Relaxed structures: Fd-3m Si(111) on P-3m1 CaZn2P2(0001)

1 cell of Si(111) on 1 of CaZn2P2(0001), with [01-1] along [11-20]; the film is strained by +4.3% and +4.3% in the plane and −1.7% along its normal. The learned potential PET-MAD placed the film on the substrate, for up to three pairs of terminations. DFT then relaxed up to 6 Å on each side of the interface, with the rest of the substrate held and the rest of the film rigid, and the same atoms of each slab alone.

The interface (Ca4HP8Si16Zn8), relaxed in r2SCAN+rVV10:
37
Lattice="4.0037 0 0 -2.0019 3.4673 0 0 0 64.8" pbc="T T F"
Zn 2 1.157 6.782
P -0.003 2.312 7.138
Ca 4.003 0 9.051
P 2.002 1.155 10.821
Zn 0 2.312 11.518
Zn 2.002 1.156 13.326
P 0 2.312 14.03
Ca 0 0 15.817
P 2.002 1.156 17.603
Zn 0 2.312 18.308
Zn 2.002 1.156 20.116
P 0 2.312 20.82
Ca 0 0 22.607
P 2.002 1.156 24.393
Zn 0 2.312 25.098
Zn 2.002 1.156 26.906
P 0.005 2.309 27.598
Ca -1.996 3.463 29.415
P 2.006 1.152 31.215
Zn 0.01 2.304 31.811
Si 0.018 2.298 34.259
Si -1.986 3.455 34.929
Si -1.982 3.45 37.302
Si 2.021 1.139 38.035
Si 2.027 1.139 40.396
Si 0.026 2.295 41.124
Si 0.025 2.295 43.478
Si -1.976 3.451 44.206
Si -1.977 3.451 46.56
Si 2.027 1.139 47.288
Si 2.027 1.139 49.642
Si 0.026 2.295 50.369
Si 0.027 2.298 52.722
Si -1.975 3.455 53.45
Si -1.975 3.457 55.804
Si 2.029 1.146 56.501
H 2.029 1.15 57.997

The strained slab of Fd-3m Si(111) alone (HSi16), relaxed in r2SCAN+rVV10:
17
Lattice="4.0037 0 0 -2.0019 3.4673 0 0 0 38.4" pbc="T T F"
Si 0.024 2.285 7.405
Si -1.981 3.442 7.93
Si -1.989 3.451 10.318
Si 2.013 1.141 11.039
Si 2.018 1.138 13.406
Si 0.016 2.294 14.133
Si 0.016 2.294 16.488
Si -1.986 3.45 17.215
Si -1.986 3.449 19.57
Si 2.018 1.138 20.297
Si 2.018 1.138 22.651
Si 0.016 2.294 23.379
Si 0.018 2.297 25.732
Si -1.984 3.454 26.46
Si -1.984 3.456 28.813
Si 2.019 1.145 29.51
H 2.019 1.149 31.007
